Relaxed crystal structures

MgZnTe2 (Pna21), relaxed in HSE06:
{"group": "Pna2_1", "cell": {"a": 7.703, "b": 8.931, "c": 7.296}, "sites": [["Mg", "4a", 0.0861, 0.1236, 0], ["Zn", "4a", 0.0802, 0.6257, 0.0012], ["Te", "4a", 0.0744, 0.6177, 0.3672], ["Te", "4a", 0.0914, 0.1329, 0.3838]]}

MgRuN2 (Pna21), relaxed in HSE06:
{"group": "Pna2_1", "cell": {"a": 5.71, "b": 6.482, "c": 5.312}, "sites": [["Mg", "4a", 0.0988, 0.127, 0], ["Ru", "4a", 0.0797, 0.6454, 0.0192], ["N", "4a", 0.0584, 0.6014, 0.3673], ["N", "4a", 0.1071, 0.1272, 0.3974]]}

MgGeAs2 (Pna21), relaxed in HSE06:
{"group": "Pna2_1", "cell": {"a": 7.021, "b": 8.389, "c": 6.735}, "sites": [["Mg", "4a", 0.0911, 0.1215, 0], ["Ge", "4a", 0.0722, 0.6268, 0.002], ["As", "4a", 0.0617, 0.615, 0.365], ["As", "4a", 0.0975, 0.1364, 0.3898]]}

MgAlSbTe (Pna21), relaxed in HSE06:
{"group": "Pna2_1", "cell": {"a": 7.665, "b": 9.04, "c": 7.323}, "sites": [["Mg", "4a", 0.0879, 0.1269, 0], ["Al", "4a", 0.0738, 0.6168, 0.011], ["Sb", "4a", 0.0732, 0.618, 0.3698], ["Te", "4a", 0.0926, 0.1375, 0.3912]]}

MgTiN2 (Pnma), relaxed in HSE06:
{"group": "Pnma", "cell": {"a": 6.057, "b": 4.244, "c": 7.065}, "sites": [["Mg", "4c", 0.0839, 0.25, 0.1195], ["Ti", "4c", 0.0767, 0.25, 0.6282], ["N", "4c", 0.4022, 0.25, 0.6413], ["N", "4c", 0.4303, 0.25, 0.1107]]}
